Relaxed structures: Zn0.5Cd0.5Se/Zn0.5625Cd0.3125Mg0.125Se on InP(001)

Each layer is strained to the substrate's lattice, and an alloy is one quasirandom cell.

A superlattice of the two layers (Cd18Mg4Se48Zn26), relaxed in r2SCAN:
96
Lattice="8.3226 0 0 0 8.3226 0 0 0 34.8442" pbc="T T T"
Zn 0.058 0.033 0.759
Cd 4.104 0.039 0.777
Cd 0.059 4.12 0.757
Cd 4.097 4.118 0.769
Se 6.362 0.109 2.161
Se 1.958 0.008 2.32
Se 6.243 4.059 2.296
Se 2.075 4.162 2.452
Zn 2.044 2.048 3.721
Zn 6.284 2.045 3.684
Zn 2.045 6.283 3.724
Cd 6.291 6.288 3.712
Se 4.171 1.961 4.986
Se 8.318 2.08 5.112
Se 4.052 6.355 5.117
Se 0.122 6.243 5.242
Zn 0.033 0.04 6.519
Zn 4.128 0.04 6.513
Zn 0.033 4.122 6.527
Cd 4.12 4.115 6.524
Se 6.242 0.006 7.794
Se 2.08 0.125 7.915
Se 6.358 4.164 7.925
Se 1.957 4.051 8.048
Zn 2.046 2.044 9.458
Cd 6.296 2.037 9.478
Cd 2.038 6.295 9.456
Cd 6.295 6.295 9.47
Se 4.048 2.075 10.863
Se 0.131 1.948 11.006
Se 4.164 6.244 11.002
Se 0.006 6.361 11.145
Cd 0.04 4.11 12.529
Cd 4.111 4.111 12.535
Zn 0.038 0.036 12.562
Cd 4.114 0.046 12.551
Se 6.348 0.136 13.969
Se 1.967 0.001 14.094
Se 6.238 4.038 14.082
Se 2.075 4.165 14.204
Zn 2.053 2.051 15.487
Zn 6.272 2.052 15.509
Zn 2.05 6.276 15.493
Cd 6.267 6.285 15.466
Se 4.145 2.015 16.806
Se 0.019 2.081 16.884
Se 4.047 6.307 16.912
Se 0.106 6.242 16.986
Zn 0.039 0.028 18.271
Zn 4.103 0.031 18.257
Zn 0.04 4.135 18.286
Mg 4.103 4.132 18.274
Se 6.235 0.065 19.519
Se 6.298 4.099 19.598
Se 2.072 0.032 19.692
Se 2.003 4.134 19.775
Zn 2.049 2.051 21.136
Mg 6.284 2.052 21.111
Zn 2.05 6.273 21.054
Cd 6.284 6.275 21.082
Se 4.112 2.079 22.471
Se 4.042 6.245 22.464
Se 0.06 1.955 22.598
Se 0.131 6.347 22.584
Cd 0.055 4.16 24.065
Cd 4.094 4.17 24.075
Zn 0.071 8.298 24.074
Cd 4.114 8.316 24.088
Se 6.365 8.211 25.479
Se 1.972 0.004 25.635
Se 6.238 4.269 25.6
Se 2.072 4.156 25.755
Zn 2.05 2.047 27.034
Cd 6.274 2.039 27.014
Zn 2.053 6.277 27.031
Zn 6.274 6.276 27.002
Se 4.161 6.315 28.335
Se 4.048 2.017 28.438
Se 0.004 6.245 28.419
Se 0.115 2.081 28.519
Zn 0.039 4.19 29.817
Mg 4.106 4.191 29.801
Zn 0.037 8.296 29.809
Zn 4.109 8.297 29.789
Se 6.235 0.042 31.057
Se 6.297 4.121 31.129
Se 2.075 8.29 31.223
Se 2.005 4.192 31.302
Zn 2.052 2.052 32.592
Mg 6.284 2.056 32.615
Zn 2.047 6.272 32.662
Cd 6.281 6.273 32.65
Se 4.096 2.078 33.946
Se 0.082 1.962 34.069
Se 4.054 6.24 34.063
Se 0.11 6.35 34.178
